Relaxed surfaces of Nb3Cr3C (Fd-3m)

Miller indices refer to the conventional cell with roughly a = 11.6 Å. A slab's termination, or an adsorbate's site, needn't be the most stable one. Unless it was free, the lattice is the bulk crystal's, which may come from another functional.

A (111) slab with C3CrNb6 beyond the crystal's formula (C11Cr25Nb30), relaxed in r2SCAN:
66
Lattice="8.1302 0 0 -4.0651 7.041 0 0 0 28.9519" pbc="T T F"
Nb 0.511 2.642 7.607
Nb 3.554 2.642 7.607
Nb 2.033 5.278 7.607
C 2.033 1.116 7.696
C -0.05 4.723 7.696
C 4.115 4.723 7.696
Cr 6.098 1.173 8.037
Nb -2.033 4.12 8.329
Nb -3.546 6.741 8.329
Nb -0.519 6.741 8.329
Cr -0.751 1.913 9.759
Cr 4.816 1.913 9.759
Cr 2.033 6.735 9.759
Nb 2.033 1.693 9.985
Nb 0.45 4.434 9.985
Nb 3.615 4.434 9.985
Cr -2.033 5.867 10.404
Cr -2.033 3.524 11.174
C 2.033 3.52 11.151
Cr -4.062 7.039 11.174
Cr -0.003 7.039 11.174
Cr 6.098 1.173 11.869
Nb 0.453 2.608 12.362
Nb 3.612 2.608 12.362
Nb 2.033 5.345 12.362
Cr 2.033 0.299 12.501
Cr -0.757 5.131 12.501
Cr 4.823 5.131 12.501
Nb 4.53 0.269 14.033
Nb 7.665 0.269 14.033
Nb 6.098 2.983 14.033
C 0 2.347 14.476
C 4.065 2.347 14.476
Cr -2.033 5.867 14.476
C 2.033 5.867 14.476
Nb 2.033 1.711 14.919
Nb 0.465 4.425 14.919
Nb 3.6 4.425 14.919
Cr -2.033 4.395 16.45
Cr -3.308 6.604 16.45
Cr -0.757 6.604 16.45
Nb -0.453 2.086 16.59
Nb 4.518 2.086 16.59
Nb 2.033 6.39 16.59
Cr 2.033 3.52 17.083
Cr 2.033 1.17 17.778
C 6.098 1.173 17.801
Cr -0.003 4.696 17.778
Cr 4.068 4.696 17.778
Cr -2.033 5.867 18.548
Nb 4.515 0.26 18.967
Nb 7.68 0.26 18.967
Nb 6.098 3.001 18.967
Cr 0.751 2.781 19.193
Cr 3.314 2.781 19.193
Cr 2.033 5 19.193
Nb 2.033 0.574 20.623
Nb -0.519 4.994 20.623
Nb 4.585 4.994 20.623
Cr 2.033 3.52 20.915
Nb -0.511 2.052 21.345
Nb 4.576 2.052 21.345
C -2.033 3.578 21.256
Nb 2.033 6.457 21.345
C -4.015 7.012 21.256
C -0.05 7.012 21.256

A (111) slab with Cr4Nb9 beyond the crystal's formula (C7Cr25Nb30), relaxed in r2SCAN:
62
Lattice="8.1302 0 0 -4.0651 7.041 0 0 0 28.9519" pbc="T T F"
Nb 3.572 2.636 7.618
Nb 2.037 5.296 7.618
C 4.097 4.713 7.688
Nb 0.65 2.722 7.875
Cr 6.055 1.149 8.048
Nb -2.072 4.085 8.348
Nb -3.596 6.724 8.348
Nb -0.495 6.755 8.47
Cr -0.746 1.916 9.734
Cr 4.786 1.921 9.728
Cr 2.024 6.705 9.728
Nb 2.038 1.682 10.028
Nb 0.443 4.444 10.028
Nb 3.592 4.421 9.976
Cr -2.039 5.864 10.364
Cr -2.037 3.542 11.178
C 2.032 3.52 11.171
Cr -4.048 7.027 11.178
Cr -0.033 7.022 11.206
Cr 6.091 1.17 11.785
Nb 0.444 2.603 12.37
Nb 3.612 2.614 12.373
Nb 2.038 5.341 12.373
Cr 2.028 0.297 12.519
Cr -0.761 5.128 12.519
Cr 4.819 5.129 12.491
Nb 4.528 0.267 14.014
Nb 7.667 0.267 14.012
Nb 6.097 2.986 14.012
C 0 2.347 14.476
C 4.065 2.347 14.476
Cr -2.033 5.867 14.476
C 2.033 5.867 14.476
Nb 2.033 1.708 14.94
Nb 0.463 4.427 14.94
Nb 3.602 4.427 14.938
Cr -2.028 4.397 16.433
Cr -3.304 6.607 16.433
Cr -0.754 6.606 16.461
Nb -0.444 2.091 16.582
Nb 4.518 2.08 16.579
Nb 2.028 6.394 16.579
Cr 2.039 3.524 17.167
Cr 4.098 4.713 17.746
Cr 2.037 1.152 17.773
C 6.099 1.174 17.781
Cr -0.017 4.708 17.773
Cr -2.027 5.871 18.588
Nb 7.687 0.25 18.924
Nb 6.092 3.012 18.924
Nb 4.538 0.273 18.976
Cr 0.746 2.778 19.218
Cr 3.344 2.773 19.224
Cr 2.041 5.03 19.224
Nb 4.56 4.98 20.482
Nb 2.072 0.609 20.604
Nb -0.469 5.011 20.604
Cr 2.075 3.545 20.904
Nb -0.65 1.972 21.077
Nb 4.558 2.058 21.334
Nb 2.028 6.439 21.334
C -0.032 7.022 21.264
